Relaxed structures: CrRh on amorphous Al2O3

The learned potential PET-MAD made the oxide and the electrode by melting and quenching. DFT then relaxed the atoms toward forces of 0.1 eV/Å.

A periodic stack of oxide and electrode (Al58Cr48O87Rh47), relaxed in r2SCAN:
240
Lattice="10.5 0 0 0 10.5 0 0 0 28.0557" pbc="T T T"
Al 0.706 0.339 0.031
Al 2.111 6.149 0.03
Al 2.791 9.2 0.007
O 8.636 2.301 0.249
Al 1.305 2.945 0.514
O 8.752 5.712 0.493
O 0.508 6.669 0.45
O 4.099 10.152 0.457
O 6.149 6.603 0.6
O 8.518 8.247 0.603
Al 8.111 10.052 0.637
O 3.103 2.501 0.718
Al 4.419 1.277 0.812
O 10.412 3.925 1.11
Al 4.775 5.691 1.226
O 1.481 9.362 1.166
O 0.731 1.414 1.502
Al 7.107 7.708 1.546
O 3.142 6.24 1.562
O 6.598 9.329 1.664
Al 10.138 5.55 1.787
Al 8.794 2.244 2.033
O 8.228 0.552 2.123
O 5.475 1.356 2.219
O 7.449 3.355 2.505
O 5.433 4.972 2.641
Al 6.556 0.022 2.947
Al 1.643 9.366 2.893
Al 7.315 5.08 3.13
O 0.76 6.029 3.091
O 9.032 5.43 3.224
Al 2.427 6.343 3.17
O 6.993 6.981 3.169
Al 0.681 1.193 3.283
Al 6.099 2.562 3.374
O 2.375 0.361 3.515
O 9.88 2.414 3.45
O 0.053 9.958 3.565
O 2.414 8.023 3.768
O 3.104 5.085 4.183
O 5.708 9.344 4.231
O 6.872 1.235 4.307
O 4.725 3.065 4.379
Al 4.892 4.884 4.359
Al 10.104 5.942 4.637
Al 6.219 7.666 4.608
O 6.703 4.539 4.71
O 1.075 1.803 5.112
Al 10.249 2.949 5.112
O 0.075 7.642 5.226
Al 10.199 9.407 5.226
Al 2.292 0.589 5.292
O 0.619 4.487 5.334
O 5.027 6.484 5.256
Al 2.003 8.069 5.577
Al 2.31 4.782 5.772
Al 4.964 9.921 5.776
O 3.928 0.89 5.888
O 8.852 5.518 5.906
O 1.368 9.705 5.913
Al 7.555 1.242 5.953
Al 4.649 2.529 6.046
O 8.734 2.699 5.97
O 8.823 10.228 5.991
O 7.168 7.891 6.073
Al 7.564 4.097 6.202
O 3.805 8.645 6.179
O 2.415 6.488 6.267
O 6.353 2.614 6.588
O 3.507 3.764 6.678
O 6.395 10.406 6.696
Al 4.112 6.977 6.824
Al 8.019 6.597 6.985
Al 7.784 9.273 7.2
O 6.939 5.258 7.461
O 8.701 7.873 7.965
Cr 4.168 3.927 8.692
Rh 6.618 2.681 8.949
Cr 5.732 5.149 8.943
Rh 5.824 0.075 9.035
Rh 8.544 0.524 9.11
Rh 3.45 6.402 9.185
Rh 1.221 4.624 9.433
Rh 9.982 8.461 9.575
Cr 1.885 8.075 9.689
Cr 0.597 0.135 9.836
Rh 10.183 2.371 9.829
Cr 4.839 8.326 9.965
Rh 3.036 10.228 9.976
Cr 2.125 2.372 10.225
Rh 7.402 6.819 10.159
Cr 7.318 9.273 10.323
Rh 4.437 2.018 10.4
Rh 8.395 4.127 10.669
Cr 3.326 4.365 10.764
Cr 7.107 1.493 10.963
Cr 5.933 3.931 10.959
Cr 9.982 6.031 11.16
Rh 4.948 6.178 11.29
Rh 1.831 6.354 11.414
Cr 5.159 10.199 11.369
Cr 9.281 10.328 11.352
Cr 0.759 3.914 11.661
Cr 3.526 8.289 11.76
Rh 0.913 8.951 11.773
Rh 0.834 1.164 11.992
Cr 6.348 8.138 12.022
Rh 8.891 7.973 12.145
Cr 9.023 2.194 12.2
Cr 7.23 5.795 12.356
Cr 2.838 2.506 12.531
Cr 3.046 10.43 12.497
Cr 7.416 10.386 12.579
Rh 5.084 1.547 12.984
Cr 7.145 3.024 12.992
Rh 9.284 4.622 13.082
Rh 4.699 4.242 13.223
Cr 1.943 4.543 13.382
Cr 0.383 6.862 13.579
Cr 5.701 6.654 13.702
Rh 3.295 6.555 13.761
Rh 4.955 9.199 13.923
Cr 0.463 2.863 14.046
Rh 9.569 0.667 14.097
Cr 7.489 8.634 14.121
Rh 2.088 8.777 14.101
Cr 10.141 8.79 14.244
Cr 8.614 6.695 14.402
Rh 1.814 0.885 14.454
Rh 6.955 0.791 14.702
Rh 6.943 4.915 14.868
Rh 3.032 3.12 15.139
Cr 5.726 2.844 15.157
Rh 0.077 5.084 15.236
Rh 8.674 2.888 15.263
Rh 4.288 0.769 15.421
Rh 4.538 5.158 15.917
Rh 6.112 7.416 15.944
Cr 2.085 6.389 16.069
Rh 8.508 9.587 16.14
Rh 0.846 9.697 16.209
Cr 5.944 9.738 16.318
Cr 9.932 7.458 16.413
Rh 3.459 8.747 16.396
Rh 0.738 2.947 16.514
Cr 9.751 1.01 16.814
Cr 8.469 5.664 16.794
Cr 2.383 1.224 16.902
Rh 7.229 1.28 17.237
Cr 4.74 2.728 17.229
Cr 6.727 3.713 17.246
Cr 2.695 4.259 17.546
Cr 0.237 5.289 17.618
Cr 3.82 6.673 17.603
Cr 1.363 7.725 17.725
Rh 9.047 3.173 17.902
Rh 6.256 5.87 18.044
Rh 7.902 7.904 17.982
Cr 4.638 0.279 18.102
Rh 5.374 8.563 18.386
Rh 10.021 9.526 18.434
Rh 2.357 9.974 18.543
Rh 0.552 1.403 18.728
Cr 4.421 4.477 18.808
Cr 2.034 5.962 18.913
Rh 3.055 2.223 19.012
Cr 9.616 6.876 19.089
Cr 5.726 1.761 19.161
Cr 8.671 5.191 19.168
Rh 7.27 10.26 19.253
Rh 0.443 3.828 19.601
Al 6.367 5.693 20.488
O 4.768 4.826 20.772
O 2.024 6.001 20.821
O 9.68 7.461 20.911
O 5.61 1.959 21.029
O 7.869 4.88 20.977
O 6.557 7.242 21.372
Al 6.496 0.379 21.627
Al 0.599 6.706 21.631
O 7.716 9.625 21.588
Al 9.308 4.128 21.715
Al 3.414 5.366 21.742
Al 8.224 7.987 21.816
Al 5.346 8.031 22.417
O 10.49 5.263 22.52
O 3.885 6.948 22.514
O 5.051 9.818 22.462
Al 5.758 2.861 22.559
O 1.185 7.717 22.94
O 6.924 1.489 23.011
O 8.939 3.226 23.133
O 2.672 4.349 23.051
O 5.777 4.438 23.322
O 4.441 2.075 23.514
O 8.82 7.546 23.488
Al 4.219 0.262 23.714
Al 1.022 4.72 23.845
Al 2.648 7.107 23.896
O 6.157 7.518 23.887
O 2.525 0.726 24.138
Al 2.81 2.699 24.119
Al 8.101 2.14 24.156
Al 5.612 5.837 24.33
Al 10.416 7.551 24.405
O 1.116 3.105 24.526
O 1.23 6.221 24.789
O 3.069 8.651 24.777
Al 7.695 7.552 24.946
O 0.187 9.307 24.917
O 4.001 6.266 25.002
O 9.373 1.295 25.144
Al 1.835 9.924 25.12
O 5.082 0.29 25.274
O 7.75 9.345 25.386
O 6.899 2.359 25.502
Al 5.156 2.051 25.558
O 3.673 3.036 25.668
O 6.812 6.038 25.677
Al 10.482 2.598 25.787
Al 9.313 10.117 25.775
O 9.313 7.289 25.954
Al 4.069 7.703 26
Al 6.251 9.851 26.244
O 9.667 4.015 26.254
O 5.507 8.361 26.566
O 1.88 10.109 26.853
O 0.854 1.939 27.148
Al 6.404 5.477 27.275
O 5.207 2.177 27.448
Al 7.085 2.22 27.36
Al 3.657 3.536 27.381
O 2.937 7.555 27.354
O 7.041 0.356 27.46
O 9.636 10.212 27.535
O 7.177 4 27.559
O 2.106 4.45 27.666
O 4.695 4.941 27.679
Al 9.483 7.108 27.697
Al 8.979 4.043 27.836

A periodic stack of oxide and electrode (Al58Cr48O87Rh47), relaxed in r2SCAN:
240
Lattice="10.5 0 0 0 10.5 0 0 0 27.5609" pbc="T T T"
O 2.676 1.639 0.237
O 7.549 2.652 0.21
O 7.281 7.665 0.62
Al 8.685 1.369 0.687
O 2.63 9.648 0.946
Al 2.587 7.846 0.988
O 5.504 3.669 1.117
Al 7.32 4.287 1.136
O 4.524 7.898 1.147
Al 0.781 9.806 1.081
O 0.666 3.233 1.155
Al 1.84 4.687 1.351
Al 2.802 0.752 1.727
O 0.798 8.16 1.722
O 2.625 6.336 1.904
O 0.286 5.355 2.14
O 9.006 0.83 2.263
O 6.846 5.64 2.298
O 1.164 0.519 2.383
Al 10.082 3.769 2.417
Al 7.553 7.237 2.394
Al 4.514 3.275 2.54
O 8.336 3.802 2.494
O 2.976 4.055 2.578
O 4.072 1.465 2.843
Al 0.339 6.929 2.887
Al 4.759 7.958 2.905
O 6.467 8.364 3.225
O 9.106 7.286 3.257
Al 10.278 0.984 3.425
Al 2.895 5.592 3.636
O 10.397 2.747 3.818
O 4.013 9.304 3.828
Al 7.147 4.52 3.853
O 5.409 3.809 3.969
O 4.404 6.569 3.973
O 1.507 6.627 4.212
Al 4.558 0.491 4.269
O 6.325 0.361 4.688
O 10.158 0.021 4.819
Al 6.696 9.125 4.845
O 7.149 6.095 4.861
O 7.798 3.196 4.979
O 9.586 5.218 4.978
O 2.814 4.429 5.055
Al 8.847 6.836 5.087
Al 9.547 3.521 5.199
Al 5.516 6.491 5.423
O 8.154 8.605 5.545
Al 6.957 1.819 5.689
Al 4.383 3.763 5.706
Al 3.732 8.931 5.694
O 3.707 0.218 5.828
O 5.424 8.257 5.828
Al 1.307 6.815 5.986
O 10.281 7.663 5.956
Al 9.732 9.358 5.995
O 5.309 2.25 6.12
O 0.15 2.832 6.434
Al 1.715 3.815 6.403
O 5.086 5.182 6.44
O 2.645 7.851 6.429
O 8.123 1.469 6.936
O 3.105 2.889 6.91
O 1.242 5.376 7.015
Al 4.046 1.407 7.206
Al 9.863 1.541 7.509
O 10.081 10.241 7.499
Rh 5.473 5.213 8.558
Rh 7.258 10.107 8.736
Rh 7.594 2.539 8.838
Rh 3.072 7.069 8.757
Cr 5.574 8.205 8.838
Rh 0.344 5.077 8.932
Rh 8.041 6.803 8.916
Rh 4.332 10.336 9.047
Rh 1.822 0.847 9.394
Cr 9.831 9.906 9.408
Cr 8.548 4.601 9.526
Rh 3.658 2.852 9.604
Rh 10.473 7.549 9.569
Rh 10.098 2.272 9.853
Cr 5.846 1.493 10.057
Cr 3.635 5.316 10.159
Cr 6.015 6.684 10.242
Rh 1.929 9.105 10.442
Cr 5.974 3.866 10.573
Cr 1.615 4.216 10.621
Cr 4.17 7.952 10.641
Cr 8.128 0.781 10.689
Cr 8.253 8.56 10.684
Cr 6.056 9.501 10.874
Cr 1.961 1.886 11.326
Cr 8.22 3.232 11.283
Rh 9.944 5.702 11.326
Cr 3.869 0.026 11.441
Rh 1.941 6.593 11.439
Cr 10.199 0.276 11.541
Rh 7.464 5.683 11.733
Cr 10.356 8.583 11.761
Cr 4.407 2.835 11.888
Cr 6.156 1.372 12.228
Rh 4.614 5.574 12.299
Rh 0.159 3.21 12.363
Cr 6.161 7.811 12.504
Cr 7.86 9.838 12.652
Cr 1.744 10.005 12.796
Rh 3.592 8.113 12.898
Rh 6.496 3.624 13.117
Cr 3.344 1.097 13.275
Rh 8.607 1.759 13.306
Rh 2.743 3.685 13.254
Cr 0.782 5.397 13.262
Rh 8.911 7.422 13.345
Cr 0.669 1.2 13.616
Rh 5.356 9.974 13.55
Rh 8.982 4.65 13.85
Rh 1.008 7.95 13.938
Cr 9.648 9.877 14.118
Rh 6.684 6.035 14.215
Rh 2.82 6.05 14.405
Rh 4.979 2.035 14.803
Cr 4.831 4.535 14.812
Cr 7.172 8.597 14.757
Cr 7.174 0.734 14.902
Rh 0.675 3.454 14.979
Cr 4.934 7.716 14.961
Rh 3.098 9.489 15.009
Rh 2.117 1.33 15.507
Rh 7.532 3.199 15.608
Rh 0.314 5.967 15.611
Cr 10.026 1.357 15.782
Cr 0.658 9.744 15.869
Cr 2.913 3.721 15.999
Cr 8.305 5.838 15.964
Rh 9.27 8.039 16.046
Cr 5.436 10.045 16.141
Cr 2.16 7.641 16.32
Cr 9.519 3.971 16.658
Cr 3.527 5.745 16.66
Rh 5.875 6.139 16.741
Rh 8.399 10.364 16.773
Cr 5.335 3.689 16.889
Cr 6.78 8.464 16.985
Rh 6.398 1.511 17.228
Cr 4.262 8.091 17.204
Cr 2.812 10.17 17.408
Rh 3.827 1.83 17.468
Rh 1.011 2.672 17.545
Cr 1.177 5.35 17.746
Rh 0.265 0.138 18.002
Rh 8.914 2.159 18.109
Rh 7.456 4.471 18.061
Cr 9.131 6.211 18.062
Rh 0.64 7.92 18.075
Cr 3.072 4.001 18.395
Rh 8.616 8.476 18.622
Rh 5.173 9.835 18.641
Rh 3.022 6.733 18.849
Cr 4.878 5.026 18.905
Cr 10.213 4.443 18.971
Rh 6.096 7.268 19.002
Cr 2.479 9.179 18.997
Al 3.467 1.26 19.787
O 2.617 10.341 20.532
O 8 1.105 20.578
O 8.349 8.692 20.618
O 4.917 1.905 20.66
O 2.599 2.674 20.655
Al 9.308 2.402 20.833
O 10.421 3.902 20.836
O 5.227 4.595 20.802
O 10.45 1.025 21.036
O 5.622 9.939 21.027
Al 9.107 10.206 21.134
Al 6.328 1.022 21.194
Al 4.148 3.309 21.4
Al 7.942 7.279 21.521
Al 1.219 10.446 21.544
Al 1.494 3.698 21.586
O 6.087 7.303 21.589
O 7.812 5.466 21.928
O 0.137 9.123 21.882
O 2.83 4.776 22.043
Al 6.035 5.583 21.958
Al 5.246 8.765 22.197
O 8.868 2.8 22.642
O 6.577 1.667 22.811
O 8.64 10.303 22.85
Al 8.74 4.504 23.118
O 8.543 7.648 23.143
O 1.717 0.283 23.228
O 4.413 3.144 23.194
O 1.192 3.077 23.274
O 3.746 8.796 23.256
Al 3.741 4.738 23.53
Al 9.774 8.949 23.457
Al 8.223 1.335 23.649
O 5.33 5.575 23.627
O 6.113 9.027 23.75
O 10.136 5.182 23.983
Al 2.25 9.31 24.054
Al 0.956 1.565 24.167
Al 5.597 2.162 24.211
Al 7.503 8.251 24.445
O 0.799 8.391 24.435
Al 1.045 4.321 24.542
O 4.54 0.852 24.748
O 9.854 1.059 24.695
O 7.827 4.598 24.681
Al 4.685 9.553 24.739
O 2.609 5.181 24.794
O 7.1 1.316 25.127
Al 6.196 5.29 25.247
O 8.848 9.127 25.153
O 1.952 1.873 25.563
O 5.56 3.572 25.632
O 7.092 6.96 25.599
O 3.041 9.694 25.595
Al 9.289 4.88 25.763
O 0.173 3.776 26.001
Al 0.634 7.847 26.141
Al 3.383 0.935 26.241
Al 9.542 10.492 26.178
O 9.848 6.626 26.32
O 5.682 9.166 26.259
Al 6.532 0.251 26.441
Al 3.134 5.733 26.445
O 4.877 6.211 26.433
O 2.171 7.214 26.854
Al 8.24 6.871 26.969
O 0.196 9.324 27.004
Al 1.121 2.536 27.14
O 5.164 1.153 27.164
Al 5.841 2.76 27.201
O 8.048 0.025 27.26
O 10.248 1.268 27.337
O 2.491 4.42 27.323
O 8.085 5.131 27.272
Al 5.604 7.691 27.3

A periodic stack of oxide and electrode (Al58Cr48O87Rh47), relaxed in r2SCAN:
240
Lattice="10.5 0 0 0 10.5 0 0 0 27.9708" pbc="T T T"
O 8.55 8.204 0.203
O 0.942 0.972 0.421
O 6.436 10.431 0.362
O 5.931 7.312 0.645
O 8.547 1.967 0.714
Al 6.901 8.746 0.812
Al 6.695 5.773 0.857
Al 9.633 7.002 0.954
Al 2.567 1.094 1.16
Al 3.668 5.931 1.289
O 5.183 4.851 1.419
Al 2.148 8.543 1.392
Al 10.142 1.668 1.451
Al 7.419 0.815 1.753
O 0.677 7.542 1.802
O 8.207 6.2 1.873
O 3.271 2.489 1.956
O 6.231 2.039 2.193
O 3.416 7.533 2.243
Al 4.954 3.169 2.284
O 2.438 5.082 2.326
O 2.372 10.145 2.256
O 7.23 9.431 2.437
O 9.2 0.638 2.575
O 0.523 2.78 2.555
Al 1.32 6.273 3.019
Al 2.424 3.347 3.302
O 10.339 5.428 3.316
Al 8.666 5.833 3.52
O 4.262 3.789 3.797
Al 10.261 3.601 3.99
Al 2.216 10.466 4.032
Al 3.786 7.723 4.071
Al 7.244 8.793 4.071
Al 9.532 0.501 4.27
O 8.45 4.223 4.265
O 2.7 1.592 4.449
O 1.922 7.176 4.407
O 8.307 7.291 4.449
O 5.663 8.024 4.365
O 1.416 4.005 4.696
O 0.559 10.084 4.662
O 3.409 9.38 4.788
O 7.958 10.321 4.916
O 9.946 2.065 4.965
O 4.146 6.308 5.189
Al 4.561 4.593 5.297
O 5.533 1.629 5.432
Al 3.873 1.799 5.807
O 6.213 5.051 5.817
Al 7.756 4.138 5.928
Al 5.652 7.013 5.912
Al 6.987 0.995 6.063
Al 1.483 7.126 6.138
O 10.297 7.816 6.19
O 3.543 3.512 6.321
Al 8.711 7.095 6.292
Al 1.839 4.08 6.42
Al 0.394 9.496 6.402
O 7.994 2.454 6.506
O 7.129 7.757 6.631
Al 3.515 9.467 6.619
O 8.857 5.356 6.653
Al 9.767 1.992 6.81
O 1.946 8.726 6.843
O 1.919 5.718 7.049
O 3.428 0.647 7.133
O 4.747 8.269 7.059
O 10.102 0.305 7.155
O 0.553 3.16 7.194
O 6.77 10.468 7.432
Al 6.377 8.843 7.906
Rh 5.448 4.563 8.384
Cr 9.344 5.317 8.545
Cr 4.304 7.002 8.843
Cr 10.491 3.788 8.911
Cr 3.218 1.201 9.144
Cr 3.026 5.852 9.069
Rh 9.785 7.67 9.122
Rh 6.947 6.857 9.35
Rh 7.18 0.461 9.502
Rh 10.093 10.272 9.521
Rh 7.658 4.446 9.831
Rh 9.2 2.238 9.903
Cr 4.213 3.328 9.932
Rh 1.948 8.318 9.909
Rh 5.442 8.917 10.236
Cr 6.522 2.512 10.347
Rh 1.894 3.325 10.33
Rh 0.729 5.793 10.29
Cr 8.111 8.841 10.334
Cr 4.745 0.875 10.436
Cr 5.298 5.402 10.64
Cr 2.326 10.407 10.695
Cr 8.786 6.5 11.077
Cr 3.964 7.218 11.324
Rh 0.641 1.373 11.542
Rh 8.838 0.296 11.72
Cr 2.957 5.056 11.732
Rh 9.412 4.119 11.82
Cr 6.466 7.216 11.807
Rh 10.366 8.454 11.777
Cr 5.048 3.296 12.012
Cr 6.498 10.3 12.128
Cr 3.108 1.78 12.215
Cr 7.096 4.91 12.241
Cr 2.079 7.558 12.281
Rh 4.133 9.769 12.351
Rh 7.48 2.318 12.597
Cr 0.667 5.855 12.589
Cr 8.012 8.563 12.616
Rh 1.286 3.486 12.928
Rh 1.686 10.015 13.24
Rh 4.898 5.901 13.329
Rh 8.867 6.369 13.512
Rh 5.213 1.395 13.757
Cr 3.627 3.527 13.805
Cr 9.754 9.902 13.763
Cr 7.585 0.045 14.149
Rh 9.886 1.909 14.147
Cr 6.068 3.773 14.237
Cr 8.32 4.05 14.18
Rh 5.891 8.542 14.212
Rh 2.449 5.614 14.312
Rh 3.316 8.073 14.391
Rh 0.515 7.721 14.547
Rh 2.057 1.825 14.726
Cr 6.79 6.328 14.809
Rh 0.056 4.848 14.905
Cr 3.577 10.461 14.924
Cr 8.554 8.272 14.995
Rh 7.532 2.095 15.446
Cr 0.792 10.192 15.572
Rh 4.425 4.835 15.894
Rh 5.947 0.133 15.951
Cr 4.428 2.239 16.111
Cr 2.062 3.88 16.178
Rh 9.006 0.041 16.357
Cr 9.386 3.451 16.448
Rh 7.011 4.419 16.416
Cr 8.929 6.04 16.4
Cr 1.974 8.487 16.463
Cr 7.142 8.508 16.539
Rh 1.046 6.267 16.809
Cr 4.437 9.004 16.811
Cr 2.811 0.417 16.887
Rh 0.549 1.797 16.869
Cr 3.638 6.926 17.002
Rh 5.967 6.608 17.176
Cr 9.73 8.057 17.194
Cr 7.38 2.098 17.889
Cr 2.818 4.956 18.112
Rh 0.627 9.816 18.076
Rh 2.805 2.507 18.186
Rh 5.118 3.653 18.16
Rh 4.927 0.879 18.256
Rh 0.624 4.082 18.279
Cr 9.208 1.53 18.437
Rh 7.3 10.074 18.394
Rh 8.547 4.566 18.506
Rh 7.911 7.392 18.662
Cr 10.197 6.421 18.839
Cr 4.959 8.589 18.766
Rh 2.18 7.548 18.89
Cr 3.036 9.867 19.05
Rh 4.549 6.118 19.336
Cr 6.621 4.661 19.6
O 9.656 1.224 20.365
Al 8.576 9.985 20.511
O 2.419 0.243 20.618
Al 8.265 2.335 20.841
O 9.968 6.477 20.768
O 10.32 9.418 20.845
O 6.82 3.398 21.061
O 7.146 5.974 21.104
Al 3.661 7.904 21.093
Al 0.692 0.464 21.172
O 5.439 8.729 21.246
O 4.836 1.236 21.325
O 7.496 0.685 21.444
Al 8.778 5.332 21.491
Al 3.087 1.66 21.593
O 1.33 2.169 21.649
O 9.344 3.627 21.738
Al 6.723 7.561 21.723
Al 9.894 7.95 21.739
O 8.193 8.537 21.735
Al 5.401 2.83 21.837
O 3.721 3.44 21.761
Al 5.905 10.418 21.801
O 4.103 6.298 21.853
Al 0.45 3.445 22.44
Al 3.196 4.925 22.52
O 1.393 4.954 22.839
O 3.189 8.288 22.849
O 0.898 10.432 22.987
O 8.996 5.984 23.192
O 0.447 7.729 23.17
O 3.157 1.271 23.423
O 6.28 7.239 23.456
Al 1.7 8.935 23.548
O 5.594 10.293 23.53
O 5.677 2.652 23.564
Al 4.446 7.006 23.669
Al 1.512 1.205 24.024
O 0.432 2.632 24.028
Al 0.442 6.139 24.007
O 4.106 5.229 24.062
Al 4.727 1.284 24.323
Al 7.576 6.25 24.315
Al 5.28 3.986 24.724
O 6.743 4.882 24.95
Al 5.656 9.294 25.04
O 2.036 9.342 25.221
O 10.474 5.013 25.305
O 4.403 7.94 25.262
O 4.108 2.803 25.441
O 1.732 6.695 25.393
Al 0.263 3.266 25.663
O 8.57 6.793 25.724
O 4.918 0.235 25.794
O 1.53 1.315 25.838
O 7.142 9.039 25.813
Al 2.804 7.956 26.157
O 10.056 9.527 26.343
Al 8.665 8.518 26.376
Al 2.842 2.39 26.535
O 9.232 3.338 26.48
Al 9.058 5.237 26.546
O 1.704 3.765 26.701
Al 1.115 10.158 26.652
Al 1.442 5.586 26.804
O 6.311 2.407 26.983
Al 5.427 0.977 27.3
Al 7.815 3.012 27.473
O 2.224 8.985 27.649
O 3.645 1.323 27.739
O 7.66 4.815 27.705
O 10.338 5.912 27.702
O 2.852 6.318 27.703

A periodic stack of oxide and electrode (Al58Cr48O87Rh47), relaxed in r2SCAN:
240
Lattice="10.5 0 0 0 10.5 0 0 0 27.2834" pbc="T T T"
O 7.738 2.797 0.162
O 8.065 0.095 0.323
Al 4.668 4.88 0.417
O 5.123 3.117 0.646
Al 7.485 6.693 0.605
O 5.726 6.203 0.716
O 2.956 4.945 0.878
O 4.275 0.483 1.124
O 3.557 8.205 1.098
Al 1.918 7.235 1.17
O 0.451 5.994 1.275
Al 2.651 9.827 1.319
Al 0.513 1.755 1.395
O 6.884 8.238 1.527
Al 6.656 2.916 1.616
O 1.196 8.767 1.841
O 1.323 3.174 1.886
Al 5.154 7.77 1.86
Al 8.276 0.366 2.032
O 1.849 0.767 2.068
O 8.261 6.388 2.254
O 6.714 1.25 2.371
O 9.596 1.526 2.425
Al 1.899 4.772 2.444
O 9.054 9.449 2.636
Al 5.12 0.476 2.666
O 6.583 4.189 2.739
Al 9.909 5.978 2.737
O 2.409 6.462 2.762
Al 8.045 8.07 2.919
Al 2.452 2.171 3.132
O 5.102 9.277 3.056
O 5.04 6.731 3.417
O 3.094 3.832 3.457
Al 0.398 8.817 3.489
O 4.029 1.378 3.722
O 0.366 4.909 3.754
Al 6.244 5.426 3.922
O 9.748 7.399 3.876
Al 10.113 1.201 4.111
Al 3.166 7.051 4.258
O 1.176 1.991 4.391
O 1.917 8.378 4.413
O 7.258 8.127 4.537
Al 5.574 8.78 4.716
O 0.058 10.085 4.672
O 8.51 0.981 4.844
Al 3.604 4.248 5.08
O 7.564 5.599 5.204
O 5.257 4.722 5.25
O 2.532 5.646 5.353
Al 8.647 7.078 5.418
O 5.713 10.457 5.367
Al 4.403 1.309 5.517
Al 0.799 5.116 5.482
O 4.096 8.153 5.493
Al 7.07 1.031 5.84
O 5.928 2.346 5.934
Al 2.56 9.085 5.914
O 3.286 2.75 5.976
O 2.889 0.337 6.091
Al 1.683 1.824 6.124
Al 9.442 10.29 6.141
Al 6.586 4.086 6.333
O 10.152 6.223 6.283
O 0.777 3.615 6.536
O 9.203 8.524 6.463
O 0.024 1.203 6.642
O 8.172 3.306 6.843
O 8.007 0.342 7.185
O 1.459 8.488 7.152
Al 9.813 2.75 7.305
Al 10.423 7.669 7.502
Rh 3.553 3.603 8.08
Rh 9.816 5.397 8.442
Cr 1.244 3.827 8.74
Rh 5.809 7.267 8.695
Cr 7.733 1.228 8.818
Cr 7.858 3.712 8.806
Rh 3.611 10.346 8.977
Rh 8.095 8.731 9.086
Rh 5.795 4.697 9.182
Rh 2.042 8.177 9.165
Rh 5.308 2.081 9.386
Cr 3.35 5.88 9.53
Rh 2.005 1.671 9.702
Cr 9.981 2.103 9.818
Cr 7.768 6.395 9.873
Cr 4.281 8.266 9.946
Rh 5.995 10.104 9.938
Rh 0.042 10.083 10.039
Cr 1.226 5.636 10.093
Rh 10.011 7.423 10.274
Cr 3.278 3.779 10.381
Cr 8.336 0.423 10.534
Cr 7.174 2.858 10.775
Rh 9.127 4.505 10.756
Cr 6.766 7.914 11.05
Cr 4.138 0.855 11.152
Cr 2.256 9.973 11.238
Rh 0.94 3.465 11.301
Cr 4.771 6.297 11.298
Rh 2.395 7.502 11.671
Rh 6.788 5.136 11.847
Rh 4.895 3.145 11.928
Cr 0.602 0.825 12.181
Rh 9.07 2.202 12.184
Cr 3.006 5.075 12.241
Rh 4.726 9.07 12.245
Rh 6.509 0.888 12.252
Cr 0.18 8.599 12.254
Cr 2.508 1.901 12.409
Rh 0.408 5.917 12.435
Cr 8.604 6.72 12.433
Rh 8.157 9.269 12.473
Cr 8.906 4.503 13.34
Cr 6.455 7.494 13.42
Cr 2.383 9.612 13.516
Cr 4.962 5.249 13.631
Cr 3.828 7.147 13.646
Rh 4.307 0.698 13.696
Rh 0.456 3.269 13.86
Rh 6.694 3.26 13.863
Rh 10.265 10.11 14.187
Rh 3.611 3.248 14.275
Cr 0.751 7.7 14.293
Rh 8.325 1.35 14.437
Cr 7.405 5.602 14.415
Rh 2.006 5.481 14.514
Cr 6.928 9.897 14.541
Rh 8.711 7.949 14.747
Rh 1.847 1.216 14.777
Cr 5.054 9.096 14.918
Cr 10.086 5.637 14.99
Rh 5.531 1.616 15.687
Rh 5.397 6.706 15.722
Rh 2.836 7.828 15.718
Cr 8.886 3.588 15.887
Cr 10.203 1.583 15.97
Cr 5.812 4.139 16.096
Cr 3.612 4.97 16.239
Cr 1.009 9.736 16.216
Rh 0.993 3.741 16.274
Cr 3.367 10.399 16.349
Cr 8.73 10.16 16.459
Cr 7.667 1.757 16.748
Cr 3.563 2.643 16.681
Rh 8.025 6.047 16.666
Cr 7.171 8.331 16.755
Cr 1.223 6.171 17.028
Rh 9.958 7.912 17.18
Cr 6.138 10.204 17.158
Rh 1.751 1.452 17.527
Cr 4.505 8.708 17.472
Cr 10.046 5.226 17.771
Cr 6.011 6.057 17.998
Rh 9.87 2.606 18.1
Rh 7.43 3.862 18.052
Cr 4.774 4.12 18.077
Rh 3.623 6.505 18.078
Rh 1.927 8.601 18.12
Rh 5.464 1.778 18.331
Rh 10.345 10.312 18.316
Rh 2.29 4.163 18.368
Cr 3.82 0.158 18.541
Rh 7.896 0.759 18.841
Cr 8.05 8.987 18.764
Rh 5.958 8.048 19.237
O 9.801 5.748 19.567
Al 10.255 7.51 19.72
O 3.07 0.208 20.342
O 0.16 0.266 20.424
O 8.766 8.179 20.546
Al 9.314 4.53 20.721
Al 1.547 9.779 20.664
O 1.215 8.001 20.757
O 7.916 1.461 20.904
O 7.559 4.174 20.952
O 10.306 3.068 21.081
Al 9.625 1.401 21.158
O 5.099 2.693 21.201
Al 3.725 1.538 21.271
O 6.294 7.068 21.375
Al 6.822 2.645 21.534
O 1.081 5.509 21.592
O 2.736 2.969 21.698
Al 1.233 3.809 21.888
Al 2.163 6.881 21.918
Al 7.612 8.233 21.922
O 3.602 5.66 22.12
O 3.652 8.107 22.134
Al 4.257 4.008 22.174
Al 7.359 5.609 22.159
O 9.147 5.433 22.253
Al 4.888 6.838 22.524
O 1.683 10.095 22.504
O 7.162 9.676 22.672
O 4.164 0.648 22.825
O 5.879 4.839 22.771
O 9.541 0.823 22.895
Al 3.317 9.585 22.994
O 6.699 1.909 23.276
O 7.732 7.077 23.327
Al 0.024 5.792 23.385
Al 7.839 0.515 23.468
O 0.691 4.073 23.537
Al 0.516 0.249 23.649
O 1.304 7.158 23.564
O 4.37 3.343 23.878
Al 5.031 1.72 23.974
O 5.271 6.703 24.303
O 1.047 1.662 24.621
Al 5.179 4.856 24.592
O 3.195 8.999 24.653
Al 7.03 6.799 24.895
Al 0.237 3.237 24.955
O 9.819 5.913 24.989
Al 1.553 8.159 25.056
O 0.63 9.717 25.07
O 7.98 0.256 25.231
O 9.062 2.897 25.38
O 6.825 4.986 25.376
O 4.667 1.043 25.584
O 4.066 4.69 26.01
Al 4.102 9.778 25.962
Al 1.362 0.736 26.116
Al 8.119 4.144 26.256
O 0.855 4.272 26.281
O 7.697 7.697 26.287
O 5.621 9.195 26.328
Al 7.296 9.47 26.449
Al 8.655 1.427 26.503
Al 10.474 5.881 26.648
O 1.356 7.203 26.569
Al 2.505 4.028 26.707
O 2.583 2.262 26.767
O 2.54 10.13 26.825
O 10.451 1.283 27.079
Al 4.215 1.757 27.186
O 8.724 5.447 27.245
